Relaxed crystal structures

CsMgCl3·6H2O (C2/c), relaxed in r2SCAN:
{"group": "C2/c", "cell": {"a": 9.462, "b": 9.666, "c": 13.523, "beta": 90.35}, "sites": [["Cs", "4e", 0, 0.4818, 0.25], ["Mg", "4a", 0, 0, 0], ["O", "8f", 0.0841, 0.1887, 0.9623], ["O", "8f", 0.0971, 0.0107, 0.137], ["O", "8f", 0.1805, 0.093, 0.4442], ["H", "8f", 0.0519, 0.2814, 0.9793], ["H", "8f", 0.1244, 0.0708, 0.6747], ["H", "8f", 0.1403, 0.1997, 0.9027], ["H", "8f", 0.146, 0.0891, 0.1669], ["H", "8f", 0.1962, 0.1426, 0.3825], ["H", "8f", 0.2262, 0.4295, 0.5298], ["Cl", "4b", 0, 0.5, 0], ["Cl", "8f", 0.2331, 0.2487, 0.7547]]}

Cs2Mg2Be3F12 (P213), relaxed in r2SCAN:
{"group": "P2_13", "cell": {"a": 10.074}, "sites": [["Cs", "4a", 0.0672, 0.0672, 0.0672], ["Cs", "4a", 0.2919, 0.2919, 0.2919], ["Mg", "4a", 0.5852, 0.5852, 0.5852], ["Mg", "4a", 0.8531, 0.8531, 0.8531], ["Be", "12b", 0.6241, 0.4567, 0.2712], ["F", "12b", 0.6442, 0.5033, 0.4156], ["F", "12b", 0.7542, 0.4782, 0.188], ["F", "12b", 0.5847, 0.3092, 0.2624], ["F", "12b", 0.513, 0.5433, 0.2054]]}

CsMg(BF4)3 (R-3c), relaxed in r2SCAN:
{"group": "R-3c", "cell": {"a": 8.876, "c": 21.184}, "sites": [["Cs", "6a", 0, 0, 0.25], ["Mg", "6b", 0, 0, 0], ["B", "18e", 0.4349, 0, 0.25], ["F", "36f", 0.5949, 0.126, 0.2791], ["F", "36f", 0.3096, 0.92, 0.2954]]}

CsMgBe3F9 (P-6c2), relaxed in r2SCAN:
{"group": "P-6c2", "cell": {"a": 6.772, "c": 9.667}, "sites": [["Cs", "2e", "2/3", "1/3", 0], ["Mg", "2c", "1/3", "2/3", 0], ["Be", "6k", 0.0784, 0.279, 0.25], ["F", "6k", 0.2414, 0.1748, 0.25], ["F", "12l", 0.1083, 0.4184, 0.1198]]}

CsMg(BF4)3 (R-3), relaxed in r2SCAN:
{"group": "R-3", "cell": {"a": 9.158, "c": 19.699}, "sites": [["Cs", "6c", 0, 0, 0.222], ["Mg", "3a", 0, 0, 0], ["Mg", "3b", 0, 0, 0.5], ["B", "18f", 0.4307, 0.9745, 0.2643], ["F", "18f", 0.5869, 0.1313, 0.2739], ["F", "18f", 0.4715, 0.8675, 0.2252], ["F", "18f", 0.3665, 0.9016, 0.3255], ["F", "18f", 0.3255, 0.0094, 0.2267]]}

CsMg(BF4)3 (R3c), relaxed in r2SCAN:
{"group": "R3c", "cell": {"a": 8.961, "c": 20.771}, "sites": [["Cs", "6a", 0, 0, 0.2653], ["Mg", "6a", 0, 0, 0.0005], ["B", "18b", 0.4298, 0.9816, 0.2603], ["F", "18b", 0.5932, 0.1256, 0.2792], ["F", "18b", 0.4696, 0.8732, 0.2217], ["F", "18b", 0.3381, 0.8931, 0.3132], ["F", "18b", 0.3455, 0.0426, 0.2229]]}
